Relaxed structures from a DFT study of these cases:
- an O vacancy with added Cl near the interface of amorphous SiO2 on amorphous InGaZnO4 (model 2)
- an O vacancy near the interface of amorphous SiO2 on amorphous InGaZnO4 (model 2)

They can include metastable forms and reference structures, such as a clean host or a free molecule. Learned potentials proposed many of the starting structures, and made any amorphous part.

A periodic cell (ClGa20In20O149Si35Zn20, net moment 1 μB), relaxed in r2SCAN:
245
Lattice="11 0 0 0 11 0 0 0 26.7144" pbc="T T T"
In 10.967 9.028 0.038
In 8.417 5.816 0.123
O 3.487 9.026 0.147
Zn 9.027 1.168 0.247
O 6.987 1.481 0.194
Zn 10.731 3.516 0.62
O 7.238 3.991 0.593
O 6.716 6.932 0.757
O 6.771 9.501 0.9
Zn 5.886 0.198 0.997
O 9.732 10.538 0.986
Ga 2.525 10.498 1.107
Zn 2.631 7.538 1.234
O 9.696 7.789 1.26
Zn 2.358 2.532 1.735
O 3.948 6.234 1.69
O 4.213 0.032 1.79
O 9.544 2.41 1.801
O 1.41 9.16 1.812
O 1.028 4.061 2.017
O 9.095 5.331 2.12
O 1.616 0.834 2.16
In 8.466 9.233 2.255
Zn 10.693 6.582 2.364
Zn 10.561 0.716 2.452
In 7.901 3.439 2.611
In 5.713 6.656 2.592
O 1.477 6.827 2.944
O 3.53 3.316 2.977
In 2.832 5.235 3.191
O 6.601 2.002 3.373
O 7.463 7.647 3.457
Ga 4.556 10.259 3.464
O 8.935 10.813 3.538
Ga 1.621 8.587 3.641
O 6.753 5.074 3.653
O 3.525 8.752 3.706
In 0.057 3.607 3.793
O 6.359 10.192 3.754
Ga 8.488 5.994 3.851
Zn 4.817 2.394 4.033
Zn 1.915 0.829 4.27
O 0.16 1.637 4.254
Ga 7.358 0.666 4.436
O 9.149 4.075 4.418
O 4.433 6.256 4.418
O 10.058 6.76 4.439
O 3.856 0.624 4.492
O 0.913 10.013 4.622
O 1.537 4.641 5.079
Zn 6.881 8.685 5.115
Zn 10.082 0.093 5.154
Ga 5.728 5.146 5.336
Ga 3.714 7.716 5.456
O 1.788 7.778 5.546
O 4.565 3.647 5.603
O 8.629 1.346 5.652
O 5.025 9.015 5.961
Ga 2.761 3.62 6.135
In 0.243 6.337 6.125
O 6.648 6.736 6.127
O 8.302 9.576 6.104
O 6.171 0.967 6.234
O 2.361 1.801 6.285
In 9.034 3.247 6.421
O 7.041 4.228 6.411
In 4.297 0.079 6.514
Ga 1.087 9.482 6.467
O 10.982 10.973 6.934
O 3.974 6.678 7.035
O 9.552 5.311 7.128
Zn 7.854 0.392 7.293
Zn 6.145 2.692 7.265
Ga 7.735 5.798 7.325
O 2.688 9.886 7.267
Ga 0.888 1.485 7.417
O 10.888 3.023 7.423
O 10.866 8.323 7.447
Zn 5.567 7.753 7.488
Ga 9.047 8.844 7.58
O 2.8 4.117 7.897
O 8.037 2.275 8.136
O 1.066 6.103 8.186
Ga 2.968 5.953 8.366
O 8.206 7.405 8.358
O 4.42 0.625 8.588
Zn 10.997 4.511 8.672
O 8.368 10.13 8.789
Zn 3.336 2.507 8.865
O 5.398 3.073 9
O 1.665 1.434 9.091
O 7.185 5.252 9.069
O 5.418 8.743 9.051
Ga 0.657 7.819 9.23
In 3.542 9.719 9.176
O 2.57 7.756 9.56
Ga 8.597 2.705 9.815
O 4.15 5.752 9.823
Ga 8.71 6.179 9.817
Ga 5.647 4.654 9.918
O 0.488 9.574 10.042
Zn 9.826 10.584 10.024
O 9.96 1.516 10.166
O 9.49 4.39 10.154
O 10.331 7.062 10.245
In 7.033 8.96 10.298
In 5.279 1.354 10.423
Ga 0.692 2.004 10.517
O 3.685 2.644 10.848
O 1.046 3.821 10.838
O 7.353 2.162 11.104
Ga 3.689 7.092 11.138
O 3.49 10.593 11.063
O 7.883 7.136 11.179
O 6.093 10.635 11.308
O 8.728 9.749 11.53
Ga 2.746 3.926 11.662
O 5.915 4.75 11.746
In 1.566 10.122 11.738
Zn 10.59 4.693 11.914
O 5.3 7.875 11.864
O 0.905 1.108 12.096
O 2.978 5.698 12.249
In 9.668 7.957 12.244
O 2.706 8.275 12.3
In 7.627 0.403 12.449
Zn 6.935 3.404 12.671
In 6.695 6.425 12.765
In 4.398 9.654 12.765
O 10.789 6.314 12.867
Zn 1.466 7.069 13.209
O 0.302 9.078 13.303
O 2.603 3.426 13.434
O 6.189 1.856 13.489
O 8.088 4.751 13.539
O 10.347 3.478 13.611
O 8.182 7.589 13.834
O 2.438 10.517 13.797
O 8.977 0.745 13.865
In 0.957 2.111 13.882
O 5.637 10.486 14.18
In 3.457 5.099 14.272
O 5.292 6.224 14.394
Si 1.137 9.876 14.484
Si 9.185 4.112 14.582
Si 5.626 1.001 14.755
O 0.166 0.088 15.004
Si 9.524 0.005 15.158
O 4.157 1.517 15.222
O 2.188 6.519 15.153
O 8.973 9.513 15.349
O 8.307 3.053 15.447
Si 8.191 8.114 15.362
O 4.051 8.269 15.551
O 1.643 2.475 15.729
Si 5.311 7.253 15.679
O 9.874 5.025 15.761
O 6.626 8.139 15.808
O 1.445 8.934 15.751
O 6.599 1.175 16.056
Si 3.172 2.408 16.12
O 3.901 3.974 16.13
Si 2.558 7.819 16.078
O 9.188 0.809 16.512
Si 7.986 1.884 16.509
O 8.905 7.251 16.512
O 5.063 6.236 16.923
Si 9.426 5.846 17.087
Si 4.64 4.753 17.405
O 3.18 1.958 17.659
O 2.653 7.715 17.689
O 5.92 3.938 17.866
O 8.26 5.089 17.925
O 7.962 2.451 18.022
O 10.588 6.168 18.187
O 0.793 0.717 18.354
Si 7.397 3.867 18.534
O 3.596 4.859 18.603
Si 2.002 1.775 18.748
Si 3.754 8.227 18.828
O 1.318 3.173 19.19
O 9.916 9.681 19.216
Si 10.928 10.951 19.514
O 3.359 9.61 19.57
Si 10.636 6.396 19.8
O 2.868 1.186 19.983
O 3.864 7.073 19.965
O 7.339 3.922 20.142
Si 3.732 5.472 20.107
O 10.004 1.045 20.301
O 9.394 7.318 20.32
O 10.853 4.939 20.494
Cl 1.156 7.545 20.463
Si 9.22 8.934 20.532
O 1.072 10.432 20.547
Si 2.659 10.691 20.548
Si 1.154 3.95 20.603
O 5.098 5.049 20.805
O 2.469 4.86 20.904
O 7.635 9.097 20.897
Si 6.431 4.402 21.404
Si 9.443 0.518 21.736
O 7.819 0.545 21.832
O 1.029 2.827 21.762
O 9.825 9.889 21.764
O 3.19 10.694 22.048
Si 7.221 10.052 22.175
O 5.931 3.139 22.283
O 7.222 5.466 22.304
O 5.627 9.947 22.285
O 10.097 1.425 22.894
Si 4.411 10.652 23.078
Si 0.482 2.232 23.155
O 8.735 7.413 23.341
O 9.549 5.002 23.404
Si 8.186 5.889 23.539
O 4.959 1.078 23.593
Si 5.361 2.63 23.687
O 7.831 9.761 23.659
O 1.415 1.23 24.041
O 3.991 3.38 24.203
O 0.4 3.462 24.18
O 0.899 5.98 24.279
Si 8.835 8.681 24.351
O 3.861 9.864 24.36
Si 10.723 4.877 24.484
O 6.509 2.898 24.808
O 3.181 7.321 24.808
O 10.288 9.154 24.804
O 7.532 5.676 24.971
Si 2.014 6.354 25.392
Si 3.969 8.628 25.378
O 5.55 8.296 25.462
Si 1.214 1.268 25.664
Si 3.47 3.526 25.73
O 8.128 8.241 25.771
O 2.721 4.944 25.918
O 10.203 4.884 26.042
O 10.797 1.837 26.204
O 2.397 2.353 26.261
O 1.522 10.8 26.263
Si 6.379 2.949 26.425
Si 6.717 8.267 26.547
O 1.264 7.133 26.595
O 4.763 3.199 26.697

A periodic cell (ClGa20In20O149Si35Zn20, charge -2, net moment 1 μB), relaxed in r2SCAN:
245
Lattice="11 0 0 0 11 0 0 0 26.7144" pbc="T T T"
In 10.994 9.021 0.027
In 8.424 5.876 0.145
O 3.465 9.021 0.131
Zn 9.024 1.134 0.227
O 7.01 1.495 0.176
Zn 10.707 3.511 0.618
O 7.223 4.028 0.568
O 6.72 7.021 0.751
O 6.811 9.607 0.932
O 9.762 10.516 0.973
Ga 2.553 10.504 1.103
Zn 2.63 7.535 1.243
O 9.701 7.736 1.196
Zn 6.064 0.384 1.421
O 3.947 6.225 1.67
O 4.235 0.005 1.804
O 9.516 2.384 1.759
Zn 2.34 2.53 1.752
O 1.413 9.161 1.795
O 1.012 4.039 2.005
O 1.615 0.826 2.139
O 9.08 5.31 2.11
In 8.498 9.186 2.251
Zn 10.555 0.715 2.44
Zn 10.678 6.547 2.37
In 7.881 3.415 2.579
In 5.707 6.654 2.582
O 3.594 3.326 2.892
O 1.472 6.816 2.917
O 6.559 1.85 3.183
In 2.84 5.221 3.184
O 7.47 7.617 3.454
Ga 4.514 10.211 3.473
O 8.916 10.79 3.521
O 6.725 5.032 3.628
Ga 1.593 8.569 3.635
O 3.497 8.707 3.692
O 6.328 10.161 3.737
In 0.057 3.62 3.821
Ga 8.473 5.954 3.858
Zn 4.8 2.35 3.995
O 0.14 1.626 4.221
Zn 1.891 0.81 4.271
Ga 7.334 0.624 4.43
O 9.105 4.048 4.395
O 4.424 6.236 4.418
O 10.053 6.735 4.415
O 3.832 0.604 4.482
O 0.887 10.002 4.611
Zn 10.068 0.091 5.138
O 1.572 4.628 5.061
Zn 6.869 8.649 5.111
Ga 5.718 5.121 5.323
Ga 3.695 7.69 5.456
O 1.775 7.772 5.536
O 8.607 1.346 5.615
O 4.575 3.595 5.571
O 5.004 9 5.946
Ga 2.772 3.59 6.123
In 0.243 6.317 6.116
O 6.637 6.725 6.122
O 8.277 9.57 6.098
O 6.158 0.958 6.189
O 2.342 1.776 6.274
In 9.019 3.24 6.413
O 7.021 4.218 6.418
In 4.277 0.069 6.507
Ga 1.067 9.469 6.463
O 10.959 10.966 6.927
O 3.963 6.665 7.044
O 9.531 5.3 7.141
Zn 7.839 0.384 7.273
Zn 6.122 2.675 7.261
Ga 7.713 5.791 7.335
O 2.666 9.877 7.265
Ga 0.876 1.472 7.419
O 10.875 3.01 7.416
Zn 5.55 7.751 7.488
O 10.857 8.309 7.45
Ga 9.04 8.835 7.569
O 2.818 4.09 7.884
O 8.029 2.258 8.124
O 1.069 6.09 8.205
Ga 2.965 5.92 8.371
O 8.191 7.407 8.371
O 4.413 0.619 8.578
Zn 10.963 4.515 8.647
O 8.373 10.133 8.779
Zn 3.338 2.488 8.868
O 5.405 3.052 9.014
O 1.653 1.427 9.096
O 7.175 5.248 9.088
O 5.409 8.743 9.056
Ga 0.663 7.807 9.233
In 3.524 9.714 9.173
O 2.577 7.747 9.584
Ga 8.593 2.707 9.8
O 4.133 5.72 9.842
Ga 8.709 6.177 9.822
Ga 5.64 4.634 9.931
O 0.518 9.569 10.04
Zn 9.859 10.575 9.984
O 9.949 1.511 10.176
O 9.486 4.388 10.162
O 10.334 7.06 10.261
In 7.054 8.961 10.271
In 5.261 1.32 10.435
Ga 0.681 2.009 10.52
O 3.676 2.638 10.856
O 1.042 3.815 10.875
O 7.364 2.171 11.111
Ga 3.682 7.1 11.133
O 3.511 10.614 11.068
O 7.891 7.137 11.194
O 6.121 10.614 11.347
O 8.773 9.757 11.519
Ga 2.752 3.937 11.661
In 1.582 10.13 11.748
O 5.897 4.742 11.773
Zn 10.589 4.706 11.91
O 5.294 7.851 11.875
O 0.886 1.104 12.102
In 9.678 7.96 12.242
O 2.955 5.717 12.257
O 2.717 8.299 12.325
In 7.709 0.43 12.394
Zn 6.923 3.394 12.676
In 4.447 9.663 12.74
In 6.695 6.425 12.765
O 10.784 6.312 12.896
Zn 1.462 7.088 13.197
O 0.31 9.077 13.341
O 2.631 3.436 13.447
O 6.23 1.822 13.505
O 10.349 3.466 13.632
O 8.077 4.739 13.576
O 2.428 10.559 13.819
O 8.961 0.739 13.915
In 0.985 2.117 13.875
O 8.184 7.595 13.854
O 5.595 10.46 14.25
In 3.469 5.13 14.258
O 5.308 6.242 14.426
Si 1.144 9.893 14.504
Si 9.189 4.101 14.595
Si 5.641 0.986 14.765
O 0.166 0.09 15.046
Si 9.53 0.001 15.193
O 4.183 1.552 15.225
O 2.195 6.528 15.181
Si 8.199 8.114 15.378
O 8.99 9.506 15.399
O 8.321 3.053 15.493
O 4.063 8.278 15.603
O 1.655 2.489 15.738
Si 5.326 7.268 15.706
O 9.891 5.015 15.775
O 1.467 8.96 15.782
O 6.641 8.151 15.851
O 6.6 1.17 16.085
Si 3.189 2.434 16.11
O 3.912 3.999 16.143
Si 2.563 7.828 16.095
Si 7.987 1.873 16.532
O 8.909 7.24 16.529
O 9.187 0.797 16.555
O 5.09 6.252 16.959
Si 9.441 5.839 17.091
Si 4.653 4.767 17.413
O 3.2 1.979 17.654
O 2.648 7.714 17.714
O 5.93 3.949 17.885
O 8.288 5.08 17.947
O 7.955 2.442 18.051
O 10.607 6.172 18.19
O 0.809 0.728 18.334
Si 7.407 3.868 18.547
O 3.61 4.869 18.616
Si 2.014 1.791 18.727
Si 3.759 8.227 18.833
O 1.324 3.184 19.179
O 9.929 9.686 19.194
Si 10.94 10.96 19.488
O 3.374 9.621 19.563
Si 10.644 6.402 19.8
O 2.874 1.2 19.967
O 3.86 7.084 19.986
Si 3.74 5.48 20.117
O 7.35 3.94 20.156
O 10.015 1.058 20.268
O 9.4 7.329 20.306
O 10.86 4.943 20.492
Cl 1.155 7.55 20.493
Si 9.227 8.946 20.512
O 1.083 10.441 20.524
Si 2.67 10.705 20.533
Si 1.16 3.952 20.598
O 5.106 5.066 20.819
O 2.474 4.862 20.907
O 7.642 9.108 20.875
Si 6.44 4.414 21.418
Si 9.44 0.537 21.701
O 1.03 2.82 21.744
O 9.832 9.911 21.732
O 7.815 0.562 21.767
O 3.205 10.714 22.028
Si 7.227 10.072 22.151
O 5.939 3.138 22.271
O 7.225 5.479 22.319
O 5.634 9.944 22.269
O 10.081 1.444 22.861
Si 0.471 2.239 23.144
Si 4.418 10.652 23.069
O 8.696 7.467 23.327
O 9.569 5.074 23.393
Si 8.191 5.933 23.548
O 4.982 1.074 23.572
O 7.863 9.827 23.627
Si 5.375 2.628 23.682
O 1.4 1.232 24.017
O 0.377 3.478 24.146
O 3.999 3.372 24.18
O 0.937 5.978 24.259
Si 8.835 8.729 24.348
O 3.836 9.857 24.326
Si 10.734 4.904 24.481
O 6.53 2.909 24.786
O 3.232 7.315 24.794
O 10.307 9.157 24.777
O 7.552 5.722 24.981
Si 2.052 6.355 25.377
Si 3.98 8.645 25.377
O 5.571 8.39 25.468
Si 1.218 1.267 25.651
Si 3.482 3.516 25.716
O 8.118 8.339 25.764
O 2.749 4.942 25.891
O 10.208 4.899 26.029
O 10.794 1.833 26.169
O 2.398 2.355 26.22
O 1.544 10.804 26.243
Si 6.399 2.95 26.411
O 1.29 7.138 26.562
Si 6.724 8.384 26.577
O 4.778 3.186 26.663

A periodic cell (ClGa20In20O149Si35Zn20, charge -1, net moment 2 μB), relaxed in r2SCAN:
245
Lattice="11 0 0 0 11 0 0 0 26.7144" pbc="T T T"
In 10.966 9.019 0.029
In 8.428 5.83 0.137
O 3.478 9.021 0.133
Zn 9.022 1.153 0.238
O 6.984 1.478 0.172
Zn 10.722 3.506 0.623
O 7.235 3.995 0.582
O 6.715 6.944 0.747
O 6.771 9.514 0.895
Zn 5.901 0.222 1.044
O 9.732 10.523 0.973
Ga 2.52 10.495 1.101
Zn 2.625 7.533 1.235
O 9.688 7.762 1.228
O 3.947 6.232 1.681
O 4.207 0.023 1.785
O 9.523 2.392 1.774
Zn 2.345 2.529 1.753
O 1.402 9.155 1.799
O 1.018 4.048 2.013
O 1.606 0.827 2.145
O 9.091 5.319 2.12
In 8.469 9.219 2.252
Zn 10.682 6.576 2.373
Zn 10.549 0.717 2.451
In 7.896 3.433 2.606
In 5.709 6.661 2.59
O 3.554 3.323 2.944
O 1.475 6.825 2.932
In 2.838 5.234 3.193
O 6.592 1.977 3.337
O 7.465 7.642 3.451
Ga 4.548 10.25 3.463
O 8.932 10.808 3.527
O 6.743 5.068 3.647
Ga 1.614 8.583 3.638
O 3.518 8.745 3.693
O 6.354 10.184 3.744
In 0.065 3.621 3.817
Ga 8.481 5.982 3.858
Zn 4.816 2.389 4.023
O 0.153 1.637 4.24
Zn 1.905 0.823 4.271
Ga 7.351 0.659 4.428
O 9.135 4.07 4.413
O 4.429 6.255 4.419
O 10.055 6.757 4.429
O 3.847 0.623 4.482
O 0.904 10.013 4.615
O 1.556 4.644 5.076
Zn 6.878 8.679 5.113
Zn 10.076 0.092 5.15
Ga 5.726 5.143 5.335
Ga 3.709 7.712 5.456
O 1.787 7.782 5.539
O 8.623 1.344 5.641
O 4.57 3.635 5.597
O 5.018 9.015 5.954
Ga 2.768 3.612 6.136
In 0.244 6.336 6.123
O 6.647 6.737 6.128
O 8.299 9.574 6.099
O 6.166 0.966 6.223
O 2.358 1.793 6.283
In 9.027 3.246 6.419
O 7.034 4.229 6.418
In 4.287 0.083 6.51
Ga 1.082 9.481 6.465
O 10.976 10.973 6.933
O 3.971 6.678 7.04
O 9.546 5.311 7.137
Zn 7.846 0.391 7.285
Zn 6.135 2.689 7.265
Ga 7.728 5.799 7.333
O 2.682 9.885 7.265
Ga 0.886 1.483 7.42
O 10.885 3.02 7.418
O 10.866 8.32 7.449
Zn 5.561 7.76 7.488
Ga 9.048 8.843 7.576
O 2.808 4.109 7.898
O 8.036 2.272 8.133
O 1.071 6.103 8.198
Ga 2.97 5.943 8.37
O 8.203 7.41 8.368
O 4.415 0.628 8.586
Zn 10.983 4.518 8.656
O 8.374 10.135 8.784
Zn 3.339 2.502 8.871
O 5.404 3.067 9.01
O 1.661 1.435 9.096
O 7.184 5.254 9.082
O 5.418 8.748 9.055
Ga 0.665 7.817 9.233
In 3.537 9.721 9.175
O 2.578 7.756 9.574
Ga 8.599 2.711 9.809
O 4.146 5.741 9.834
Ga 8.714 6.182 9.823
Ga 5.647 4.648 9.927
O 0.508 9.576 10.041
Zn 9.848 10.584 10.003
O 9.957 1.517 10.175
O 9.493 4.394 10.159
O 10.336 7.067 10.256
In 7.049 8.964 10.284
In 5.272 1.34 10.43
Ga 0.689 2.01 10.522
O 3.684 2.643 10.857
O 1.047 3.821 10.862
O 7.362 2.171 11.11
Ga 3.688 7.1 11.137
O 3.504 10.608 11.067
O 7.891 7.139 11.19
O 6.111 10.627 11.329
O 8.755 9.756 11.524
Ga 2.752 3.934 11.666
In 1.578 10.13 11.745
O 5.908 4.75 11.762
Zn 10.594 4.704 11.914
O 5.3 7.866 11.871
O 0.898 1.109 12.102
In 9.676 7.962 12.246
O 2.97 5.711 12.255
O 2.715 8.29 12.313
In 7.675 0.422 12.418
Zn 6.929 3.401 12.676
In 6.697 6.429 12.768
In 4.426 9.662 12.752
O 10.789 6.315 12.885
Zn 1.467 7.082 13.204
O 0.31 9.08 13.325
O 2.619 3.435 13.445
O 6.215 1.838 13.497
O 10.348 3.473 13.622
O 8.082 4.747 13.562
O 8.185 7.595 13.847
O 2.438 10.539 13.809
O 8.973 0.741 13.893
In 0.972 2.118 13.881
O 5.616 10.472 14.219
In 3.465 5.119 14.267
O 5.301 6.238 14.413
Si 1.145 9.887 14.496
Si 9.188 4.107 14.59
Si 5.637 0.993 14.761
O 0.17 0.092 15.027
Si 9.532 0.002 15.178
O 4.174 1.539 15.221
O 2.194 6.528 15.169
Si 8.198 8.115 15.374
O 8.99 9.507 15.38
O 8.317 3.053 15.473
O 4.059 8.277 15.584
O 1.652 2.483 15.735
Si 5.32 7.264 15.696
O 9.886 5.02 15.769
O 6.635 8.15 15.833
O 1.459 8.951 15.77
O 6.602 1.171 16.072
Si 3.184 2.423 16.114
O 3.909 3.989 16.136
Si 2.562 7.827 16.09
O 9.19 0.802 16.536
Si 7.988 1.877 16.522
O 8.904 7.242 16.525
O 5.079 6.247 16.944
Si 9.438 5.841 17.091
Si 4.65 4.761 17.409
O 3.193 1.967 17.655
O 2.649 7.716 17.706
O 5.93 3.947 17.874
O 8.285 5.079 17.944
O 7.959 2.443 18.038
O 10.605 6.171 18.187
O 0.803 0.718 18.341
Si 7.406 3.865 18.542
O 3.604 4.862 18.608
Si 2.01 1.78 18.734
Si 3.756 8.225 18.836
O 1.321 3.175 19.18
O 9.925 9.679 19.201
Si 10.935 10.952 19.498
O 3.37 9.612 19.576
Si 10.642 6.396 19.799
O 2.872 1.192 19.973
O 3.86 7.074 19.979
Si 3.735 5.471 20.112
O 7.343 3.925 20.151
O 10.008 1.046 20.281
O 9.396 7.32 20.309
O 10.856 4.936 20.491
Cl 1.154 7.543 20.489
Si 9.223 8.936 20.516
O 1.077 10.435 20.535
Si 2.664 10.698 20.543
Si 1.156 3.946 20.596
O 5.099 5.051 20.811
O 2.47 4.855 20.904
O 7.637 9.1 20.876
Si 6.431 4.399 21.41
Si 9.441 0.522 21.715
O 1.028 2.816 21.747
O 9.826 9.894 21.744
O 7.816 0.549 21.799
O 3.193 10.71 22.043
Si 7.221 10.056 22.154
O 5.928 3.129 22.274
O 7.216 5.463 22.315
O 5.626 9.948 22.264
O 10.088 1.429 22.874
Si 0.477 2.228 23.145
Si 4.415 10.65 23.071
O 8.72 7.425 23.326
O 9.553 5.017 23.396
Si 8.187 5.898 23.543
O 4.974 1.069 23.592
O 7.838 9.776 23.634
Si 5.364 2.626 23.684
O 1.406 1.223 24.025
O 3.988 3.37 24.189
O 0.395 3.463 24.158
O 0.905 5.975 24.266
Si 8.831 8.691 24.34
O 3.858 9.854 24.341
Si 10.724 4.878 24.48
O 6.514 2.91 24.795
O 3.187 7.315 24.79
O 10.29 9.15 24.785
O 7.545 5.69 24.978
Si 2.02 6.35 25.381
Si 3.967 8.623 25.37
O 5.55 8.303 25.452
Si 1.212 1.262 25.653
Si 3.468 3.517 25.72
O 8.119 8.269 25.755
O 2.727 4.939 25.899
O 10.206 4.877 26.034
O 10.792 1.831 26.181
O 2.394 2.347 26.237
O 1.524 10.795 26.246
Si 6.383 2.951 26.416
Si 6.714 8.282 26.543
O 1.269 7.131 26.578
O 4.765 3.193 26.678

A periodic cell (ClGa20In20O149Si35Zn20, charge +1), relaxed in r2SCAN:
245
Lattice="11 0 0 0 11 0 0 0 26.7144" pbc="T T T"
In 8.434 5.68 0.048
O 7.008 1.379 0.079
In 0.065 9.013 0.099
O 3.595 9.07 0.074
Zn 9.061 1.122 0.225
O 7.31 3.876 0.486
Zn 10.756 3.482 0.632
O 6.82 6.859 0.74
O 6.839 9.432 0.898
Zn 5.946 0.127 0.994
O 9.794 10.522 0.99
Ga 2.612 10.511 1.138
Zn 2.725 7.567 1.205
O 9.799 7.798 1.312
O 4.014 6.26 1.682
O 4.284 0.018 1.818
O 9.544 2.369 1.759
Zn 2.362 2.544 1.8
O 1.524 9.146 1.803
O 1.02 4.065 2.039
O 9.103 5.291 2.07
O 1.659 0.824 2.186
In 8.541 9.204 2.271
Zn 10.743 6.509 2.351
Zn 10.585 0.721 2.46
In 7.92 3.41 2.582
In 5.774 6.662 2.584
O 1.523 6.824 2.928
O 3.578 3.352 2.97
In 2.882 5.264 3.195
O 6.611 1.982 3.342
O 7.505 7.628 3.46
Ga 4.582 10.255 3.506
O 8.954 10.815 3.528
O 6.771 5.056 3.636
Ga 1.643 8.572 3.644
O 3.541 8.755 3.73
In 0.091 3.622 3.844
Ga 8.516 5.96 3.821
O 6.384 10.173 3.768
Zn 4.837 2.393 4.038
Zn 1.918 0.814 4.292
O 0.166 1.638 4.252
Ga 7.377 0.656 4.415
O 9.149 4.052 4.395
O 4.459 6.269 4.42
O 10.099 6.697 4.407
O 3.866 0.633 4.504
O 0.908 10.001 4.609
O 1.56 4.654 5.091
Zn 6.891 8.667 5.126
Zn 10.079 0.093 5.158
Ga 5.74 5.151 5.327
Ga 3.721 7.723 5.465
O 1.786 7.777 5.55
O 8.62 1.343 5.646
O 4.577 3.648 5.61
O 5.03 9.027 5.972
Ga 2.774 3.621 6.139
In 0.243 6.343 6.135
O 6.638 6.749 6.138
O 8.317 9.573 6.089
O 6.156 0.985 6.248
O 2.351 1.808 6.287
In 9.008 3.255 6.409
O 7.034 4.242 6.417
In 4.294 0.087 6.532
Ga 1.078 9.483 6.461
O 10.982 10.98 6.93
O 3.957 6.689 7.045
O 9.533 5.328 7.127
Zn 7.828 0.406 7.285
Zn 6.108 2.714 7.276
Ga 7.715 5.809 7.34
O 2.677 9.89 7.259
Ga 0.873 1.502 7.413
O 10.859 3.033 7.415
Zn 5.547 7.766 7.504
O 10.853 8.333 7.456
Ga 9.032 8.85 7.579
O 2.776 4.127 7.896
O 8.007 2.297 8.12
O 1.04 6.117 8.206
Ga 2.938 5.959 8.361
O 8.174 7.426 8.378
O 4.37 0.644 8.605
Zn 10.956 4.528 8.662
O 8.347 10.147 8.775
Zn 3.291 2.535 8.898
O 5.347 3.087 9.014
O 1.616 1.465 9.105
O 7.14 5.272 9.086
O 5.379 8.77 9.059
Ga 0.624 7.839 9.249
In 3.491 9.739 9.182
O 2.533 7.787 9.577
Ga 8.55 2.747 9.792
O 4.097 5.772 9.827
Ga 8.666 6.204 9.842
Ga 5.589 4.674 9.923
O 0.486 9.607 10.049
Zn 9.824 10.594 9.984
O 9.449 4.419 10.149
O 9.885 1.532 10.192
O 10.284 7.103 10.267
In 7.012 8.975 10.277
In 5.209 1.356 10.444
Ga 0.621 2.03 10.519
O 0.983 3.845 10.839
O 3.641 2.682 10.895
O 7.293 2.206 11.067
Ga 3.626 7.115 11.134
O 3.449 10.649 11.065
O 7.826 7.15 11.211
O 6.075 10.639 11.322
O 8.718 9.766 11.505
Ga 2.665 3.948 11.692
O 5.809 4.785 11.762
In 1.524 10.173 11.771
Zn 10.537 4.714 11.918
O 5.239 7.881 11.857
O 0.824 1.144 12.104
O 2.893 5.739 12.245
In 7.681 0.472 12.337
In 9.588 7.969 12.276
O 2.66 8.329 12.312
Zn 6.792 3.404 12.649
In 4.388 9.683 12.707
In 6.601 6.448 12.793
O 10.716 6.325 12.89
Zn 1.366 7.161 13.179
O 6.18 1.775 13.415
O 0.229 9.081 13.354
O 2.413 3.524 13.48
O 7.938 4.751 13.534
O 10.2 3.458 13.587
O 2.312 10.588 13.827
O 8.862 0.742 13.905
In 0.832 2.126 13.906
O 8.091 7.601 13.885
In 3.306 5.2 14.277
O 5.395 10.481 14.272
O 5.132 6.344 14.435
Si 9.029 4.08 14.55
Si 1.027 9.937 14.518
Si 5.532 1.024 14.705
O 0.035 0.126 15.039
O 4.136 1.794 15.053
Si 9.4 0.024 15.205
O 2.07 6.637 15.174
O 8.154 3.032 15.432
Si 8.118 8.117 15.417
O 8.883 9.524 15.423
O 9.71 4.992 15.725
O 1.541 2.374 15.778
Si 5.195 7.329 15.751
O 3.939 8.363 15.778
O 1.341 9.052 15.835
O 6.558 8.139 15.895
O 6.466 1.149 16.041
Si 3.092 2.459 16.06
Si 2.416 7.903 16.124
O 3.546 4.118 16.206
Si 7.826 1.885 16.514
O 9.052 0.833 16.56
O 8.895 7.262 16.55
O 4.912 6.317 16.987
Si 9.233 5.774 17.051
Si 4.465 4.828 17.393
O 3.297 1.81 17.53
O 5.708 3.855 17.526
O 7.932 5.149 17.795
O 2.325 7.715 17.767
O 7.752 2.49 18.022
O 1.092 0.282 18.222
O 10.383 5.807 18.214
Si 7.08 3.908 18.392
Si 2.193 1.458 18.632
O 3.669 5.001 18.762
O 1.564 2.806 19.239
Si 2.768 8.147 19.226
O 10.227 9.239 19.252
O 4.024 9.183 19.438
Si 0.363 10.385 19.362
O 3.093 0.769 19.811
Si 10.418 5.573 19.815
O 6.659 4.106 19.93
O 1.743 9.436 19.929
Cl 9.379 3.892 20.333
O 0.843 5.062 20.346
Si 3.675 5.52 20.299
O 2.858 6.944 20.26
Si 3.242 10.294 20.345
O 10.902 0.49 20.437
Si 1.611 3.652 20.626
O 10.02 6.964 20.556
Si 9.625 8.526 20.665
O 5.092 5.812 20.987
O 8.038 8.726 20.972
O 3.035 4.271 21.09
Si 6.262 4.738 21.37
O 8.379 0.216 21.511
Si 9.987 0.115 21.744
O 1.211 2.622 21.782
O 10.328 9.48 21.824
O 3.472 10.321 21.899
Si 7.579 9.886 22.063
O 5.977 9.98 22.13
O 7.403 5.543 22.154
O 5.705 3.518 22.269
O 10.39 1.135 22.905
Si 4.705 10.593 22.941
O 5.017 1.149 23.176
Si 0.667 2.105 23.199
O 9.656 4.96 23.351
O 8.912 7.369 23.365
Si 8.304 5.861 23.476
Si 5.291 2.692 23.577
O 8.102 9.746 23.594
O 1.631 1.204 24.134
O 0.452 3.386 24.122
O 3.906 3.26 24.223
O 1.006 5.913 24.261
O 4.213 9.887 24.288
Si 10.816 4.819 24.45
Si 9.006 8.63 24.382
O 6.465 2.821 24.698
O 3.229 7.386 24.731
O 10.447 9.103 24.847
O 7.582 5.612 24.867
Si 4.101 8.635 25.328
Si 2.11 6.37 25.361
O 5.648 8.179 25.455
Si 1.294 1.264 25.737
Si 3.503 3.516 25.767
O 8.223 8.206 25.755
O 2.854 4.985 25.907
O 10.268 4.829 25.997
O 10.841 1.81 26.18
Si 6.412 2.854 26.331
O 1.605 10.798 26.312
O 2.403 2.403 26.358
Si 6.815 8.2 26.543
O 1.361 7.135 26.568
O 4.823 3.157 26.671
